Relaxed surfaces of Ti3TaN (Pm-3m)

Miller indices refer to the conventional cell with roughly a = 4.2 Å. A slab's termination, or an adsorbate's site, needn't be the most stable one. Unless it was free, the lattice is the bulk crystal's, which may come from another functional.

A (100) slab (4 N, 4 Ta and 12 Ti atoms), relaxed in r2SCAN with the first 10 atoms held:
20
Lattice="4.1638 0 0 0 4.1638 0 0 0 29.4732" pbc="T T F"
Ta 0 0 11.614
Ti 2.082 2.082 11.614
Ti 2.082 0 13.696
Ti 0 2.082 13.696
N 2.082 2.082 13.696
Ta 0 0 15.778
Ti 2.082 2.082 15.778
Ti 2.082 0 17.859
Ti 0 2.082 17.859
N 2.082 2.082 17.859
Ta 0 0 7.535
Ti 2.082 2.082 7.568
Ti 2.082 0 9.51
Ti 0 2.082 9.51
N 2.082 2.082 9.584
Ti 2.082 2.082 19.935
Ta 0 0 19.972
Ti 2.082 0 21.908
Ti 0 2.082 21.908
N 2.082 2.082 22.206
